Relaxed structures from a DFT study of these cases:
- MoOCl4 adsorbed on AlN(0001), with NH2 on three in four of the top Al atoms and NH3 on the rest
- the reaction N-H* + MoOCl4 → N-MoOCl3* + HCl on AlN(0001), with NH2 on three in four of the top Al atoms and NH3 on the rest
- the reaction N-H* + MoOCl4 → N-MoCl4(OH)* on AlN(0001), with NH2 on three in four of the top Al atoms and NH3 on the rest

They can include metastable forms and reference structures, such as a clean host or a free molecule. Learned potentials proposed many of the starting structures, and made any amorphous part.

A slab (Al48Cl4H36MoN60O), relaxed in r2SCAN+rVV10 with the first 57 atoms held:
150
Lattice="10.7517 0 0 -5.3759 9.3113 0 0 0 30" pbc="T T F"
H 1.787 0.009 6
H -0.886 1.552 6
H 1.786 3.095 6
H 7.163 3.113 6
H 4.49 4.656 6
H 1.787 6.216 6
H 7.163 6.199 6
H -0.885 7.759 6
H 1.787 9.303 6
N 7.169 0.002 7.022
N 4.48 1.552 7.023
N 9.854 1.552 7.022
N 1.793 3.106 7.022
N 7.169 3.103 7.022
N -0.896 4.656 7.023
N 4.478 4.656 7.022
N -3.583 6.209 7.023
N 1.793 6.206 7.022
N -0.897 7.76 7.023
N 4.48 7.759 7.023
N -3.583 9.31 7.023
Al 3.621 0.063 7.587
Al 0.896 1.552 7.617
Al 6.199 1.552 7.587
Al 3.62 3.04 7.587
Al -1.755 3.167 7.587
Al 0.823 4.656 7.587
Al 6.272 4.656 7.617
Al -1.755 6.144 7.587
Al 3.62 6.271 7.587
Al 0.896 7.76 7.617
Al 6.199 7.759 7.587
Al 3.621 9.248 7.587
N 3.584 0 9.482
N 8.96 0 9.482
N 0.896 1.552 9.482
N 6.272 1.552 9.482
N -1.792 3.104 9.482
N 3.584 3.104 9.482
N 0.896 4.656 9.482
N 6.272 4.656 9.482
N -1.792 6.208 9.482
N 3.584 6.208 9.482
N -4.48 7.759 9.482
N 0.896 7.759 9.482
Al 1.792 0 10.07
Al 7.168 0 10.07
Al -0.896 1.552 10.07
Al 4.48 1.552 10.07
Al 1.792 3.104 10.07
Al 7.168 3.104 10.07
Al -0.896 4.656 10.07
Al 4.48 4.656 10.07
Al -3.584 6.208 10.07
Al 1.792 6.208 10.07
Al -0.896 7.759 10.07
Al 4.48 7.759 10.07
N -0.89 1.55 11.945
N 7.166 3.111 11.946
N 1.786 9.307 11.945
N 1.795 0.004 11.95
N 4.478 1.553 11.958
N 1.788 3.103 11.951
N -0.896 4.658 11.957
N 4.483 4.652 11.953
N 1.793 6.212 11.952
N 7.163 6.206 11.952
N -0.892 7.755 11.95
N 4.482 7.758 11.957
Al 8.954 0.003 12.551
Al 0.898 1.552 12.577
Al 6.278 1.555 12.555
Al 3.578 3.107 12.57
Al 8.958 3.098 12.552
Al 0.901 4.659 12.566
Al 6.271 4.657 12.586
Al -1.8 6.211 12.569
Al 3.585 6.201 12.567
Al -4.473 7.764 12.566
Al 0.894 7.758 12.582
Al -1.788 9.303 12.566
N 8.948 0.003 14.425
N 6.283 1.56 14.43
N 8.961 3.093 14.427
N -1.774 9.298 14.449
N 0.897 1.55 14.453
N 3.571 3.1 14.458
N 0.898 4.666 14.451
N 6.269 4.657 14.466
N -1.811 6.204 14.454
N 3.594 6.201 14.452
N -4.475 7.777 14.45
N 0.895 7.758 14.46
Al 9.854 1.542 15.048
Al 4.491 1.55 14.978
Al -0.902 4.65 14.975
Al 4.478 7.769 14.973
Al 1.812 0.017 15.073
Al 7.162 0.004 15.064
Al 1.773 3.104 15.087
Al 7.177 3.108 15.068
Al 4.48 4.643 15.096
Al 1.804 6.216 15.081
Al 7.146 6.215 15.091
Al -0.889 7.738 15.09
N 7.047 0.018 16.922
N 1.96 0.131 16.907
N 9.92 1.439 16.905
N 4.609 1.557 16.908
N 1.626 3.158 16.938
N 7.26 3.216 16.923
N 4.513 4.527 16.942
N -0.949 4.577 16.902
N 1.917 6.298 16.922
N 6.966 6.282 16.932
N -0.842 7.562 16.929
N 4.448 7.876 16.907
H 5.453 1.003 17.174
H 0.015 1.902 17.231
H 4.716 2.53 17.222
H -0.177 3.99 17.235
H -1.856 4.143 17.18
H 3.55 7.515 17.24
H 4.532 8.884 17.17
H 3.762 1.162 17.32
H 6.418 3.675 17.263
H -0.85 5.52 17.287
H 5.213 7.314 17.29
H 1.666 8.367 17.254
H 7.816 0.45 17.42
H 9.18 1.884 17.434
H 7.29 2.345 17.438
H 1.812 4.052 17.375
H -3.6 7.167 17.385
H -1.681 7.28 17.415
H -2.712 8.892 17.378
H 1.178 0.264 17.532
H 2.096 2.424 17.453
H 3.716 4.262 17.501
H 5.098 5.178 17.453
H 7.294 5.531 17.525
H 2.639 5.829 17.451
H 1.082 6.397 17.483
H -0.317 8.193 17.519
Cl 3.14 2.748 20.009
Cl -1.329 2.986 20.012
Cl 1.016 5.11 20.022
Cl 0.78 0.623 20.074
Mo 0.899 2.868 20.582
O 0.908 2.883 22.23

A slab (Al48Cl4H36MoN60O), relaxed in r2SCAN+rVV10 with the first 57 atoms held:
150
Lattice="10.7517 0 0 -5.3759 9.3113 0 0 0 30" pbc="T T F"
H 1.787 0.009 6
H -0.886 1.552 6
H 1.786 3.095 6
H 7.163 3.113 6
H 4.49 4.656 6
H 1.787 6.216 6
H 7.163 6.199 6
H -0.885 7.759 6
H 1.787 9.303 6
N 7.169 0.002 7.022
N 4.48 1.552 7.023
N 9.854 1.552 7.022
N 1.793 3.106 7.022
N 7.169 3.103 7.022
N -0.896 4.656 7.023
N 4.478 4.656 7.022
N -3.583 6.209 7.023
N 1.793 6.206 7.022
N -0.897 7.76 7.023
N 4.48 7.759 7.023
N -3.583 9.31 7.023
Al 3.621 0.063 7.587
Al 0.896 1.552 7.617
Al 6.199 1.552 7.587
Al 3.62 3.04 7.587
Al -1.755 3.167 7.587
Al 0.823 4.656 7.587
Al 6.272 4.656 7.617
Al -1.755 6.144 7.587
Al 3.62 6.271 7.587
Al 0.896 7.76 7.617
Al 6.199 7.759 7.587
Al 3.621 9.248 7.587
N 3.584 0 9.482
N 8.96 0 9.482
N 0.896 1.552 9.482
N 6.272 1.552 9.482
N -1.792 3.104 9.482
N 3.584 3.104 9.482
N 0.896 4.656 9.482
N 6.272 4.656 9.482
N -1.792 6.208 9.482
N 3.584 6.208 9.482
N -4.48 7.759 9.482
N 0.896 7.759 9.482
Al 1.792 0 10.07
Al 7.168 0 10.07
Al -0.896 1.552 10.07
Al 4.48 1.552 10.07
Al 1.792 3.104 10.07
Al 7.168 3.104 10.07
Al -0.896 4.656 10.07
Al 4.48 4.656 10.07
Al -3.584 6.208 10.07
Al 1.792 6.208 10.07
Al -0.896 7.759 10.07
Al 4.48 7.759 10.07
N 1.794 0.006 11.949
N -0.892 1.547 11.949
N 1.786 3.103 11.948
N 7.169 3.11 11.948
N 4.485 4.652 11.949
N 1.794 6.215 11.949
N -0.891 7.754 11.95
N 1.786 9.309 11.949
N 4.48 1.552 11.959
N -0.897 4.656 11.958
N 7.162 6.207 11.95
N 4.481 7.759 11.959
Al 8.951 0.002 12.562
Al 0.896 1.551 12.579
Al 6.281 1.557 12.561
Al 3.576 3.108 12.559
Al 8.96 3.095 12.562
Al 0.902 4.663 12.561
Al 6.272 4.656 12.582
Al -1.801 6.211 12.564
Al 3.585 6.199 12.564
Al -4.472 7.766 12.565
Al 0.896 7.759 12.584
Al -1.791 9.301 12.562
N 6.282 1.569 14.441
N -1.781 3.089 14.443
N 3.564 3.102 14.44
N 0.902 4.676 14.441
N -1.812 6.203 14.446
N 3.596 6.192 14.446
N -4.471 7.78 14.449
N -1.78 9.295 14.443
N 3.565 9.306 14.444
N 0.895 1.553 14.456
N 6.271 4.655 14.46
N 0.895 7.759 14.462
Al 4.482 1.553 14.952
Al -0.896 4.654 14.965
Al 4.481 7.759 14.968
Al 1.808 0.019 15.084
Al 7.148 0.007 15.083
Al 9.859 1.53 15.071
Al 1.769 3.114 15.069
Al 7.182 3.117 15.085
Al 4.483 4.632 15.077
Al 1.807 6.221 15.087
Al 7.147 6.215 15.084
Al -0.893 7.737 15.082
N 6.974 0.031 16.924
N 1.965 0.145 16.935
N 9.874 1.35 16.909
N 4.491 1.519 16.872
N 1.586 3.128 16.91
N 7.326 3.232 16.926
N 4.503 4.46 16.92
N -0.879 4.623 16.895
N 6.957 6.224 16.923
N 1.953 6.34 16.928
N -0.868 7.55 16.923
N 4.493 7.725 16.899
H 5.248 0.888 17.175
H 3.576 1.164 17.189
H 4.655 2.459 17.239
H -0.108 4.002 17.188
H -1.79 4.269 17.218
H -0.717 5.579 17.229
H 5.268 7.107 17.19
H 3.582 7.36 17.214
H 4.645 8.676 17.248
H 9.071 1.001 17.411
H 1.815 2.273 17.403
H 7.953 2.598 17.401
H 7.192 5.361 17.4
H 2.562 5.694 17.41
H -1.661 7.213 17.449
H 1.826 8.5 17.438
H -2.82 8.762 17.373
H 1.107 0.228 17.466
H 7.165 0.846 17.486
H -0.329 1.957 17.502
H 6.49 3.363 17.48
H 1.852 3.919 17.477
H 3.728 4.096 17.454
H 5.058 5.086 17.489
H 1.112 6.486 17.471
H -3.541 7.006 17.508
H -0.313 8.165 17.501
Cl 4.775 0.16 19.988
Cl 3.265 2.94 19.98
Cl 0.484 1.439 20.072
Cl -3.389 7.944 20.079
Mo 2.636 0.795 20.587
O 2.679 0.813 22.234

A slab (Al48Cl4H36MoN60O), relaxed in r2SCAN+rVV10 with the first 57 atoms held:
150
Lattice="10.7517 0 0 -5.3759 9.3113 0 0 0 30" pbc="T T F"
H 1.787 0.009 6
H -0.886 1.552 6
H 1.786 3.095 6
H 7.163 3.113 6
H 4.49 4.656 6
H 1.787 6.216 6
H 7.163 6.199 6
H -0.885 7.759 6
H 1.787 9.303 6
N 7.169 0.002 7.022
N 4.48 1.552 7.023
N 9.854 1.552 7.022
N 1.793 3.106 7.022
N 7.169 3.103 7.022
N -0.896 4.656 7.023
N 4.478 4.656 7.022
N -3.583 6.209 7.023
N 1.793 6.206 7.022
N -0.897 7.76 7.023
N 4.48 7.759 7.023
N -3.583 9.31 7.023
Al 3.621 0.063 7.587
Al 0.896 1.552 7.617
Al 6.199 1.552 7.587
Al 3.62 3.04 7.587
Al -1.755 3.167 7.587
Al 0.823 4.656 7.587
Al 6.272 4.656 7.617
Al -1.755 6.144 7.587
Al 3.62 6.271 7.587
Al 0.896 7.76 7.617
Al 6.199 7.759 7.587
Al 3.621 9.248 7.587
N 3.584 0 9.482
N 8.96 0 9.482
N 0.896 1.552 9.482
N 6.272 1.552 9.482
N -1.792 3.104 9.482
N 3.584 3.104 9.482
N 0.896 4.656 9.482
N 6.272 4.656 9.482
N -1.792 6.208 9.482
N 3.584 6.208 9.482
N -4.48 7.759 9.482
N 0.896 7.759 9.482
Al 1.792 0 10.07
Al 7.168 0 10.07
Al -0.896 1.552 10.07
Al 4.48 1.552 10.07
Al 1.792 3.104 10.07
Al 7.168 3.104 10.07
Al -0.896 4.656 10.07
Al 4.48 4.656 10.07
Al -3.584 6.208 10.07
Al 1.792 6.208 10.07
Al -0.896 7.759 10.07
Al 4.48 7.759 10.07
N 1.791 0.007 11.947
N 4.483 4.651 11.95
N 7.163 6.203 11.947
N -0.89 7.758 11.946
N -0.892 1.55 11.952
N 4.479 1.553 11.958
N 1.787 3.103 11.951
N 7.169 3.108 11.951
N -0.895 4.655 11.958
N 1.794 6.212 11.951
N 4.479 7.759 11.956
N 1.788 9.31 11.952
Al 8.956 0.003 12.565
Al 0.896 1.555 12.583
Al 6.277 1.557 12.564
Al 3.575 3.107 12.567
Al 8.96 3.097 12.567
Al 0.902 4.661 12.567
Al 6.27 4.654 12.581
Al -1.797 6.212 12.555
Al 3.587 6.199 12.565
Al -4.474 7.763 12.552
Al 0.897 7.759 12.58
Al -1.792 9.303 12.557
N 6.272 1.564 14.447
N -1.801 6.214 14.431
N 3.6 6.194 14.447
N -4.471 7.769 14.427
N -1.789 9.296 14.436
N 3.576 9.309 14.45
N 0.897 1.555 14.463
N -1.785 3.096 14.452
N 3.565 3.1 14.452
N 0.901 4.674 14.451
N 6.27 4.653 14.459
N 0.898 7.76 14.457
Al 4.474 1.546 14.971
Al -0.9 4.663 14.973
Al 4.489 7.758 14.975
Al 1.798 0.003 15.062
Al 7.156 0.007 15.073
Al 9.859 1.541 15.092
Al 1.769 3.113 15.09
Al 7.176 3.112 15.089
Al 4.485 4.634 15.087
Al 1.813 6.225 15.078
Al 7.159 6.212 15.057
Al -0.892 7.746 15.071
N 1.852 0.103 16.924
N 7.038 0.079 16.913
N 9.879 1.399 16.935
N 4.402 1.489 16.902
N 1.592 3.176 16.929
N 7.265 3.202 16.933
N 4.518 4.448 16.929
N -0.963 4.748 16.9
N 7.034 6.24 16.908
N 1.941 6.364 16.912
N -0.825 7.654 16.945
N 4.576 7.751 16.906
H 3.496 1.055 17.177
H -1.868 4.375 17.211
H -0.883 5.742 17.19
H 5.411 7.191 17.178
H -0.003 8.194 17.222
H 4.691 8.717 17.229
H 1.026 0.597 17.259
H 5.166 0.91 17.259
H 4.495 2.443 17.267
H -0.209 4.193 17.305
H 7.027 5.288 17.268
H 3.709 7.356 17.281
H 7.096 0.955 17.411
H 9.057 1.073 17.424
H 1.704 4.058 17.41
H 3.647 4.196 17.376
H 2.571 5.759 17.419
H -2.958 6.678 17.412
H -1.591 8.125 17.413
H -0.381 2.091 17.484
H 1.892 2.43 17.541
H 7.927 2.661 17.468
H 6.421 3.372 17.466
H 5.007 5.108 17.519
H 1.125 6.522 17.486
H -3.511 8.551 17.453
H 2.007 8.634 17.487
Cl 0.58 5.195 19.978
Cl -2.439 6.167 20.01
Cl -1.425 9.206 19.99
Cl 1.581 8.183 20.058
Mo -0.45 7.196 20.544
O -0.469 7.185 22.192

A slab (Al48Cl4H36MoN60O), relaxed in r2SCAN+rVV10 with the first 57 atoms held:
150
Lattice="10.7517 0 0 -5.3759 9.3113 0 0 0 30" pbc="T T F"
H 1.787 0.009 6
H -0.886 1.552 6
H 1.786 3.095 6
H 7.163 3.113 6
H 4.49 4.656 6
H 1.787 6.216 6
H 7.163 6.199 6
H -0.885 7.759 6
H 1.787 9.303 6
N 7.169 0.002 7.022
N 4.48 1.552 7.023
N 9.854 1.552 7.022
N 1.793 3.106 7.022
N 7.169 3.103 7.022
N -0.896 4.656 7.023
N 4.478 4.656 7.022
N -3.583 6.209 7.023
N 1.793 6.206 7.022
N -0.897 7.76 7.023
N 4.48 7.759 7.023
N -3.583 9.31 7.023
Al 3.621 0.063 7.587
Al 0.896 1.552 7.617
Al 6.199 1.552 7.587
Al 3.62 3.04 7.587
Al -1.755 3.167 7.587
Al 0.823 4.656 7.587
Al 6.272 4.656 7.617
Al -1.755 6.144 7.587
Al 3.62 6.271 7.587
Al 0.896 7.76 7.617
Al 6.199 7.759 7.587
Al 3.621 9.248 7.587
N 3.584 0 9.482
N 8.96 0 9.482
N 0.896 1.552 9.482
N 6.272 1.552 9.482
N -1.792 3.104 9.482
N 3.584 3.104 9.482
N 0.896 4.656 9.482
N 6.272 4.656 9.482
N -1.792 6.208 9.482
N 3.584 6.208 9.482
N -4.48 7.759 9.482
N 0.896 7.759 9.482
Al 1.792 0 10.07
Al 7.168 0 10.07
Al -0.896 1.552 10.07
Al 4.48 1.552 10.07
Al 1.792 3.104 10.07
Al 7.168 3.104 10.07
Al -0.896 4.656 10.07
Al 4.48 4.656 10.07
Al -3.584 6.208 10.07
Al 1.792 6.208 10.07
Al -0.896 7.759 10.07
Al 4.48 7.759 10.07
N 1.791 0.006 11.945
N 7.162 6.204 11.947
N -0.89 7.758 11.947
N -0.893 1.549 11.952
N 4.48 1.553 11.958
N 1.787 3.103 11.951
N 7.168 3.109 11.952
N -0.895 4.655 11.956
N 4.483 4.652 11.951
N 1.794 6.213 11.95
N 4.48 7.758 11.958
N 1.788 9.31 11.95
Al 8.954 0.002 12.564
Al 0.896 1.553 12.579
Al 6.278 1.555 12.567
Al 3.577 3.107 12.567
Al 8.959 3.099 12.565
Al 0.902 4.662 12.565
Al 6.27 4.654 12.584
Al -1.798 6.211 12.552
Al 3.585 6.199 12.568
Al -4.473 7.763 12.557
Al 0.899 7.759 12.581
Al -1.794 9.305 12.555
N -1.785 3.098 14.449
N 0.899 4.676 14.447
N -1.804 6.21 14.426
N -4.468 7.77 14.437
N -1.793 9.3 14.431
N 3.573 9.306 14.447
N 0.895 1.553 14.457
N 6.276 1.561 14.452
N 3.566 3.099 14.451
N 6.269 4.655 14.463
N 3.597 6.193 14.453
N 0.899 7.759 14.459
Al 4.475 1.545 14.972
Al -0.899 4.664 14.974
Al 4.488 7.758 14.972
Al 1.801 0.01 15.072
Al 7.157 0.004 15.089
Al 9.856 1.539 15.072
Al 1.767 3.113 15.077
Al 7.176 3.112 15.092
Al 4.484 4.631 15.09
Al 1.807 6.223 15.087
Al 7.162 6.212 15.062
Al -0.895 7.749 15.057
N 7.037 0.033 16.933
N 1.848 0.114 16.946
N 4.434 1.446 16.899
N 9.851 1.398 16.912
N 1.581 3.155 16.912
N 7.29 3.201 16.935
N 4.517 4.447 16.929
N -0.939 4.741 16.906
N 7.047 6.208 16.924
N 1.953 6.344 16.929
N -0.857 7.626 16.909
N 4.573 7.724 16.904
H 0.972 0.559 17.225
H 5.209 0.848 17.209
H 3.533 1.018 17.19
H -1.835 4.357 17.227
H -0.873 5.745 17.178
H 5.402 7.155 17.178
H 4.538 2.376 17.307
H -0.164 4.189 17.282
H 7.038 5.245 17.257
H 3.701 7.328 17.268
H -0.029 8.092 17.27
H 4.693 8.675 17.261
H 9.06 1.006 17.403
H 7.979 2.644 17.422
H 1.789 4.003 17.417
H 3.7 4.099 17.412
H 2.61 5.716 17.373
H -1.616 8.067 17.413
H -3.555 8.526 17.412
H 7.168 0.875 17.473
H -0.425 2.076 17.491
H 1.853 2.371 17.488
H 6.445 3.282 17.484
H 5.016 5.078 17.541
H 1.138 6.431 17.52
H -2.966 6.654 17.454
H 1.931 8.527 17.465
Cl 3.27 2.576 19.972
Cl -4.543 8.121 19.993
Cl -1.41 8.793 20.008
Cl 0.188 1.92 20.053
Mo 2.07 0.673 20.542
O 2.09 0.665 22.19

A slab (Al48Cl4H36MoN60O), relaxed in r2SCAN+rVV10 with the first 57 atoms held:
150
Lattice="10.7517 0 0 -5.3759 9.3113 0 0 0 30" pbc="T T F"
H 1.787 0.009 6
H -0.886 1.552 6
H 1.786 3.095 6
H 7.163 3.113 6
H 4.49 4.656 6
H 1.787 6.216 6
H 7.163 6.199 6
H -0.885 7.759 6
H 1.787 9.303 6
N 7.169 0.002 7.022
N 4.48 1.552 7.023
N 9.854 1.552 7.022
N 1.793 3.106 7.022
N 7.169 3.103 7.022
N -0.896 4.656 7.023
N 4.478 4.656 7.022
N -3.583 6.209 7.023
N 1.793 6.206 7.022
N -0.897 7.76 7.023
N 4.48 7.759 7.023
N -3.583 9.31 7.023
Al 3.621 0.063 7.587
Al 0.896 1.552 7.617
Al 6.199 1.552 7.587
Al 3.62 3.04 7.587
Al -1.755 3.167 7.587
Al 0.823 4.656 7.587
Al 6.272 4.656 7.617
Al -1.755 6.144 7.587
Al 3.62 6.271 7.587
Al 0.896 7.76 7.617
Al 6.199 7.759 7.587
Al 3.621 9.248 7.587
N 3.584 0 9.482
N 8.96 0 9.482
N 0.896 1.552 9.482
N 6.272 1.552 9.482
N -1.792 3.104 9.482
N 3.584 3.104 9.482
N 0.896 4.656 9.482
N 6.272 4.656 9.482
N -1.792 6.208 9.482
N 3.584 6.208 9.482
N -4.48 7.759 9.482
N 0.896 7.759 9.482
Al 1.792 0 10.07
Al 7.168 0 10.07
Al -0.896 1.552 10.07
Al 4.48 1.552 10.07
Al 1.792 3.104 10.07
Al 7.168 3.104 10.07
Al -0.896 4.656 10.07
Al 4.48 4.656 10.07
Al -3.584 6.208 10.07
Al 1.792 6.208 10.07
Al -0.896 7.759 10.07
Al 4.48 7.759 10.07
N 1.791 0.007 11.945
N 7.162 6.203 11.945
N -0.889 7.758 11.945
N -0.892 1.549 11.952
N 4.48 1.554 11.959
N 1.787 3.103 11.951
N 7.168 3.107 11.952
N -0.894 4.655 11.957
N 4.483 4.651 11.951
N 1.794 6.213 11.951
N 4.478 7.759 11.957
N 1.787 9.31 11.952
Al 8.953 0.002 12.566
Al 0.897 1.554 12.582
Al 6.277 1.555 12.569
Al 3.576 3.106 12.569
Al 8.96 3.098 12.564
Al 0.904 4.661 12.568
Al 6.27 4.653 12.58
Al -1.797 6.212 12.552
Al 3.586 6.199 12.567
Al -4.474 7.763 12.551
Al 0.898 7.759 12.583
Al -1.792 9.305 12.554
N -1.784 3.097 14.449
N -1.804 6.213 14.426
N -4.471 7.768 14.425
N -1.791 9.299 14.429
N 3.572 9.307 14.45
N 0.897 1.555 14.46
N 6.274 1.563 14.456
N 3.565 3.098 14.454
N 0.902 4.674 14.453
N 6.271 4.651 14.458
N 3.6 6.193 14.451
N 0.898 7.76 14.461
Al 4.472 1.544 14.976
Al -0.899 4.666 14.968
Al 4.49 7.758 14.971
Al 1.798 0.003 15.063
Al 7.156 0.003 15.095
Al 9.859 1.539 15.075
Al 1.769 3.112 15.093
Al 7.181 3.113 15.084
Al 4.487 4.632 15.087
Al 1.811 6.225 15.085
Al 7.159 6.211 15.054
Al -0.897 7.75 15.063
N 1.869 0.093 16.923
N 7.015 0.06 16.937
N 9.87 1.407 16.918
N 4.414 1.455 16.907
N 1.587 3.163 16.933
N 7.278 3.181 16.936
N 4.527 4.433 16.927
N -0.934 4.76 16.894
N 7.032 6.22 16.91
N 1.963 6.36 16.922
N -0.841 7.632 16.922
N 4.583 7.749 16.903
H 5.197 0.869 17.222
H 3.51 1.011 17.177
H -1.827 4.406 17.244
H -0.844 5.768 17.161
H 5.419 7.187 17.175
H 4.693 8.716 17.227
H 1.037 0.571 17.263
H 4.506 2.399 17.291
H -0.171 4.197 17.276
H 7.005 5.262 17.252
H 3.712 7.354 17.271
H -0.012 8.122 17.254
H 7.149 0.934 17.426
H 9.053 1.1 17.424
H 1.747 4.03 17.426
H 3.663 4.153 17.373
H 2.614 5.743 17.386
H -2.941 6.63 17.41
H -1.604 8.052 17.439
H -3.52 8.515 17.408
H -0.339 2.052 17.478
H 1.874 2.395 17.525
H 7.993 2.718 17.476
H 6.43 3.291 17.479
H 5.006 5.089 17.529
H 1.154 6.47 17.518
H 1.985 8.597 17.488
O 0.718 5.139 19.606
Cl -1.237 2.729 19.976
Cl -2.404 5.64 20.012
Mo -0.411 4.752 20.757
Cl -0.318 6.526 22.203
Cl 0.7 3.528 22.337

A slab (Al48Cl4H36MoN60O), relaxed in r2SCAN+rVV10 with the first 57 atoms held:
150
Lattice="10.7517 0 0 -5.3759 9.3113 0 0 0 30" pbc="T T F"
H 1.787 0.009 6
H -0.886 1.552 6
H 1.786 3.095 6
H 7.163 3.113 6
H 4.49 4.656 6
H 1.787 6.216 6
H 7.163 6.199 6
H -0.885 7.759 6
H 1.787 9.303 6
N 7.169 0.002 7.022
N 4.48 1.552 7.023
N 9.854 1.552 7.022
N 1.793 3.106 7.022
N 7.169 3.103 7.022
N -0.896 4.656 7.023
N 4.478 4.656 7.022
N -3.583 6.209 7.023
N 1.793 6.206 7.022
N -0.897 7.76 7.023
N 4.48 7.759 7.023
N -3.583 9.31 7.023
Al 3.621 0.063 7.587
Al 0.896 1.552 7.617
Al 6.199 1.552 7.587
Al 3.62 3.04 7.587
Al -1.755 3.167 7.587
Al 0.823 4.656 7.587
Al 6.272 4.656 7.617
Al -1.755 6.144 7.587
Al 3.62 6.271 7.587
Al 0.896 7.76 7.617
Al 6.199 7.759 7.587
Al 3.621 9.248 7.587
N 3.584 0 9.482
N 8.96 0 9.482
N 0.896 1.552 9.482
N 6.272 1.552 9.482
N -1.792 3.104 9.482
N 3.584 3.104 9.482
N 0.896 4.656 9.482
N 6.272 4.656 9.482
N -1.792 6.208 9.482
N 3.584 6.208 9.482
N -4.48 7.759 9.482
N 0.896 7.759 9.482
Al 1.792 0 10.07
Al 7.168 0 10.07
Al -0.896 1.552 10.07
Al 4.48 1.552 10.07
Al 1.792 3.104 10.07
Al 7.168 3.104 10.07
Al -0.896 4.656 10.07
Al 4.48 4.656 10.07
Al -3.584 6.208 10.07
Al 1.792 6.208 10.07
Al -0.896 7.759 10.07
Al 4.48 7.759 10.07
N 1.791 0.007 11.945
N 7.163 6.203 11.946
N -0.889 7.757 11.946
N -0.893 1.55 11.952
N 4.48 1.554 11.958
N 1.787 3.105 11.951
N 7.168 3.108 11.951
N -0.894 4.655 11.957
N 4.483 4.652 11.951
N 1.793 6.213 11.952
N 4.478 7.758 11.957
N 1.788 9.309 11.952
Al 8.953 0.002 12.565
Al 0.897 1.555 12.577
Al 6.278 1.555 12.567
Al 3.577 3.107 12.567
Al 8.96 3.099 12.564
Al 0.902 4.662 12.569
Al 6.27 4.654 12.582
Al -1.797 6.212 12.555
Al 3.584 6.199 12.568
Al -4.474 7.762 12.552
Al 0.898 7.759 12.585
Al -1.792 9.305 12.553
N -1.784 3.1 14.448
N -1.803 6.212 14.43
N -4.47 7.766 14.426
N -1.792 9.3 14.428
N 0.897 1.556 14.455
N 6.275 1.561 14.452
N 3.566 3.098 14.452
N 0.901 4.674 14.455
N 6.269 4.654 14.459
N 3.596 6.194 14.453
N 0.897 7.76 14.465
N 3.574 9.308 14.45
Al 4.475 1.543 14.973
Al -0.899 4.665 14.977
Al 4.489 7.758 14.971
Al 1.796 0.004 15.058
Al 7.157 0.005 15.093
Al 9.859 1.543 15.07
Al 1.77 3.11 15.082
Al 7.177 3.112 15.089
Al 4.485 4.633 15.087
Al 1.809 6.225 15.093
Al 7.16 6.211 15.061
Al -0.898 7.752 15.066
N 1.856 0.104 16.915
N 7.033 0.068 16.938
N 9.859 1.422 16.911
N 4.423 1.461 16.906
N 1.606 3.167 16.925
N 7.281 3.213 16.926
N 4.516 4.441 16.927
N -0.951 4.761 16.909
N 7.03 6.223 16.92
N 1.945 6.357 16.932
N -0.853 7.643 16.924
N 4.594 7.733 16.9
H 5.21 0.881 17.222
H 3.522 1.017 17.182
H -1.853 4.383 17.224
H 7.04 5.258 17.248
H -0.88 5.769 17.174
H 5.427 7.154 17.159
H 4.73 8.684 17.247
H 1.059 0.63 17.265
H 4.517 2.409 17.282
H -0.194 4.212 17.316
H 3.726 7.351 17.286
H -0.029 8.142 17.253
H 7.177 0.938 17.43
H 9.079 1.014 17.406
H 7.96 2.68 17.449
H 1.729 4.052 17.398
H 3.659 4.155 17.381
H 2.598 5.756 17.415
H -2.967 6.668 17.427
H -1.62 8.087 17.415
H -3.554 8.543 17.429
H -0.405 2.086 17.498
H 1.903 2.422 17.54
H 6.431 3.32 17.464
H 5.012 5.084 17.529
H 1.135 6.503 17.519
H 1.977 8.6 17.498
O 3.719 9.031 19.597
Cl 8.891 2.81 20.002
Cl 0.985 1.473 20.065
Mo 9.656 0.755 20.765
Cl 5.406 8.683 22.204
Cl 8.002 0.878 22.337
